Relaxed surfaces of TaMn2Cu3O6 (C2/m)

Miller indices refer to the conventional cell with roughly a = 5.5 Å, b = 9.5 Å, c = 6.1 Å, beta = 107.4°. A slab's termination, or an adsorbate's site, needn't be the most stable one. Unless it was free, the lattice is the bulk crystal's, which may come from another functional.

A (010) slab (9 Cu, 6 Mn, 18 O and 3 Ta atoms), relaxed in r2SCAN:
36
Lattice="5.5045 0 0 1.8513 5.77 0 0 0 27.6019" pbc="T T F"
Mn 0 0 7.609
O 3.786 1.044 7.642
O 3.57 4.726 7.642
Cu 3.678 2.885 7.757
Ta 2.752 0 8.963
O 1.07 1.082 9.059
O 6.285 4.688 9.059
Cu 0.926 2.885 9.182
O 3.574 1.051 10.499
Cu 3.678 2.885 10.523
O 3.782 4.719 10.499
Mn 0 0 10.655
Mn 2.752 0 12.192
O 0.839 1.063 12.331
Cu 0.926 2.885 12.274
O 6.517 4.707 12.331
Ta 0 0 13.801
O 3.813 1.06 13.801
Cu 3.678 2.885 13.801
O 3.543 4.71 13.801
O 0.839 1.063 15.271
Cu 0.926 2.885 15.327
O 6.517 4.707 15.271
Mn 2.752 0 15.41
Mn 0 0 16.946
O 3.574 1.051 17.103
Cu 3.678 2.885 17.079
O 3.782 4.719 17.103
Cu 0.926 2.885 18.42
O 1.07 1.082 18.543
O 6.286 4.688 18.543
Ta 2.752 0 18.639
Cu 3.678 2.885 19.845
Mn 0 0 19.993
O 3.786 1.044 19.96
O 3.57 4.726 19.96

A (100) slab (12 Cu, 8 Mn, 24 O and 4 Ta atoms), relaxed in r2SCAN:
48
Lattice="6.0597 0 0 0 9.527 0 0 0 24.1335" pbc="T T F"
O 0.26 0 7.556
O 0.604 3.304 7.729
O 0.605 6.223 7.729
Mn 5.428 1.614 8.119
Mn 5.429 7.912 8.119
Cu 2.372 3.384 8.189
Cu 2.373 6.143 8.189
Cu 1.923 0 8.25
Ta 5.655 4.763 8.434
O 4.182 3.369 8.462
O 4.182 6.157 8.461
O 3.673 0.001 8.78
O 5.502 1.442 10.293
O 5.83 4.763 10.299
O 5.502 8.084 10.293
Ta 4.138 0 10.621
Cu 1.207 1.446 10.816
Mn 4.267 3.135 10.75
Mn 4.267 6.392 10.75
Cu 1.207 8.081 10.816
Cu 1.48 4.763 10.93
O 2.988 1.499 11.267
O 2.988 8.028 11.266
O 3.207 4.763 11.468
O 4.709 0 12.665
O 4.927 3.264 12.867
O 4.927 6.262 12.867
Cu 0.375 -0.001 13.203
Cu 0.649 3.318 13.318
Cu 0.648 6.209 13.318
Mn 3.648 1.628 13.383
Mn 3.648 7.899 13.383
Ta 3.777 4.763 13.513
O 2.086 0 13.835
O 2.413 3.321 13.841
O 2.413 6.206 13.84
O 4.242 4.764 15.354
Ta 2.26 0 15.699
O 3.733 1.394 15.673
O 3.733 8.132 15.671
Cu 5.543 1.379 15.945
Cu 5.992 4.764 15.883
Cu 5.543 8.147 15.944
Mn 2.486 3.149 16.015
Mn 2.487 6.378 16.014
O 1.251 1.459 16.404
O 1.251 8.067 16.405
O 1.595 4.763 16.578

A (13-1) slab (12 Cu, 8 Mn, 24 O and 4 Ta atoms), relaxed in r2SCAN:
48
Lattice="6.8293 0 0 -2.4124 8.4473 0 0 0 24.1414" pbc="T T F"
O -0.499 1.846 7.634
O 1.034 4.834 7.687
O 2.535 7.781 7.747
Cu -0.452 5.747 8.145
Cu 3.329 0.044 8.213
Mn 1.19 2.959 8.173
Mn 2.687 5.74 8.158
Cu 4.845 2.652 8.321
Ta 6.569 0.106 8.411
O 4.813 6.674 8.44
O 1.67 0.751 8.512
O 3.372 3.589 8.838
O 6.386 0.207 10.275
O 1.159 3.082 10.347
O 2.593 5.745 10.316
Mn 1.686 0.944 10.695
Ta 2.966 3.831 10.722
Mn 4.621 6.51 10.699
Cu 4.925 1.102 10.916
Cu -0.456 3.743 10.904
Cu 1.077 6.61 10.873
O 4.758 4.501 11.317
O 3.397 1.98 11.354
O -0.462 7.42 11.426
O 2.467 4.103 12.715
O 1.02 1.096 12.786
O 4.077 7.022 12.823
Cu -0.507 1.974 13.224
Cu 2.461 7.78 13.236
Cu 0.928 4.913 13.268
Mn 2.731 2.132 13.445
Mn 4.214 5.013 13.441
Ta -0.961 7.693 13.418
O -0.588 5.778 13.824
O 0.846 8.441 13.794
O 4.861 2.869 13.865
O -1.366 7.935 15.302
O 2.747 2.326 15.628
Ta 4.678 2.969 15.729
O 4.022 4.85 15.7
Cu 6.402 0.424 15.819
Cu 1.089 3.032 15.928
Mn 3.227 0.116 15.967
Mn -0.682 5.783 15.983
Cu 2.457 5.776 15.996
O -0.53 3.742 16.394
O 4.916 1.229 16.506
O 0.971 6.688 16.454
